Relaxed surfaces of Pb8Te (I4/mmm)

Miller indices refer to the conventional cell with roughly a = 10.5 Å, c = 5.2 Å. A slab's termination, or an adsorbate's site, needn't be the most stable one. Unless it was free, the lattice is the bulk crystal's, which may come from another functional.

A (001) slab (40 Pb and 5 Te atoms), relaxed in r2SCAN+rVV10:
45
Lattice="10.4259 0 0 0 10.4259 0 0 0 24.5141" pbc="T T F"
Te 0 0 5.715
Pb 2.721 0 7.241
Pb 7.705 0 7.241
Pb 0 2.721 7.241
Pb 0 7.705 7.241
Pb 3.39 3.39 7.371
Pb 7.036 3.39 7.371
Pb 3.39 7.036 7.371
Pb 7.036 7.036 7.371
Te 5.213 5.213 9.214
Pb 5.213 1.687 9.676
Pb 1.687 5.213 9.676
Pb 8.738 5.213 9.676
Pb 5.213 8.738 9.676
Pb 1.76 1.76 9.815
Pb 8.666 1.76 9.815
Pb 1.76 8.666 9.815
Pb 8.666 8.666 9.815
Te 0 0 12.257
Pb 3.495 0 12.257
Pb 6.931 0 12.257
Pb 0 3.495 12.257
Pb 3.52 3.52 12.257
Pb 6.906 3.52 12.257
Pb 0 6.931 12.257
Pb 3.52 6.906 12.257
Pb 6.906 6.906 12.257
Pb 1.76 1.76 14.699
Pb 8.666 1.76 14.699
Pb 1.76 8.666 14.699
Pb 8.666 8.666 14.699
Pb 5.213 1.687 14.839
Pb 1.687 5.213 14.839
Pb 8.738 5.213 14.839
Pb 5.213 8.738 14.839
Te 5.213 5.213 15.3
Pb 3.39 3.39 17.143
Pb 7.036 3.39 17.143
Pb 3.39 7.036 17.143
Pb 7.036 7.036 17.143
Pb 2.721 0 17.273
Pb 7.705 0 17.273
Pb 0 2.721 17.273
Pb 0 7.705 17.273
Te 0 0 18.799
